Relaxed structures from a DFT study of a free-standing (001) film of 5 cation layers cut from polar orthorhombic (Pca21) ZrO2; polar axis c, bare, faces named by its polarization as cut

They can include metastable forms, forms that only their symmetry keeps from distorting, and reference structures, such as a clean host or a free molecule. Many lattices were held, and may come from another functional. Learned potentials proposed many of the starting structures, and made any amorphous part.

A film (20 O and 10 Zr atoms), relaxed in r2SCAN+rVV10:
30
Lattice="5.0622 0 0 0 5.2732 0 0 0 26.1" pbc="T T F"
O 4.669 1.14 7.015
O 0.375 3.776 7.015
Zr 0.939 0.108 8.046
Zr 4.106 2.744 8.046
O 2.495 1.388 8.937
O 2.549 4.024 8.937
O 5.042 1.568 9.485
O 0.003 4.205 9.486
Zr 3.62 0.175 10.392
Zr 1.425 2.811 10.392
O 2.311 1.344 11.574
O 2.734 3.98 11.574
O 4.765 0.665 12.021
O 0.281 3.301 12.021
Zr 3.684 2.366 12.966
Zr 1.363 5.003 12.965
O 2.741 0.756 14.078
O 2.305 3.392 14.077
O 4.894 2.039 14.593
O 0.153 4.676 14.593
Zr 3.998 0.528 15.744
Zr 1.049 3.164 15.744
O 2.536 1.939 16.607
O 2.512 4.575 16.607
O 0.048 1.746 17.195
O 5 4.382 17.195
Zr 1.59 0.471 18.056
Zr 3.458 3.108 18.056
O 2.923 1.487 19.085
O 2.126 4.124 19.085

A film (20 O and 10 Zr atoms), relaxed in r2SCAN+rVV10:
30
Lattice="5.0622 0 0 0 5.2732 0 0 0 26.7" pbc="T T F"
O 3.241 3.875 7.024
O 0.5 1.183 7.307
Zr 2.028 5.161 7.936
Zr 4.397 2.576 8.137
O 0.773 3.87 8.723
O 2.849 1.451 9.059
O 3.159 4.163 9.619
O 0.132 1.751 10.042
Zr 1.718 2.987 10.54
Zr 3.985 0.361 10.867
O 0.469 4.357 11.377
O 2.438 1.449 11.822
O 2.836 4.028 12.213
O 4.811 1.17 12.708
Zr 1.335 5.175 13.183
Zr 3.561 2.537 13.548
O 0.032 3.859 14.085
O 2.031 1.442 14.491
O 2.461 4.114 14.818
O 4.44 1.652 15.356
Zr 0.919 2.968 15.802
Zr 3.16 0.342 16.251
O 4.44 3.936 17.014
O 1.77 1.592 17.078
O 1.872 4.243 17.298
O 4.068 1.074 18.121
Zr 2.934 2.826 18.504
Zr 0.329 4.79 18.678
O 1.317 3.152 19.511
O 3.932 4.051 19.676

A film (20 O and 10 Zr atoms), relaxed in r2SCAN+rVV10:
30
Lattice="5.0622 0 0 0 5.2732 0 0 0 26.4" pbc="T T F"
O 4.905 1.586 6.976
O 0.584 4.221 6.988
Zr 1.145 0.555 8.014
Zr 4.348 3.181 8.026
O 2.695 1.847 8.821
O 2.802 4.493 8.833
O 0.249 1.99 9.469
O 0.202 4.627 9.49
Zr 3.767 0.616 10.278
Zr 1.711 3.276 10.309
O 3.281 2.439 11.259
O 2.34 5.014 11.387
O 4.892 0.621 12.06
O 0.828 3.155 12.173
Zr 4.167 2.287 13.065
Zr 1.221 4.973 13.199
O 2.735 1.007 13.815
O 4.717 3.871 14.293
O 0.127 1.21 14.683
O 2.152 3.992 14.911
Zr 3.611 0.082 15.582
Zr 0.886 2.758 15.919
O 2.392 1.452 16.473
O 4.506 3.923 16.84
O 4.766 1.217 17.428
O 1.864 3.697 17.663
Zr 3.248 2.352 18.329
Zr 0.574 4.948 18.508
O 2.064 0.991 19.186
O 4.431 3.658 19.424
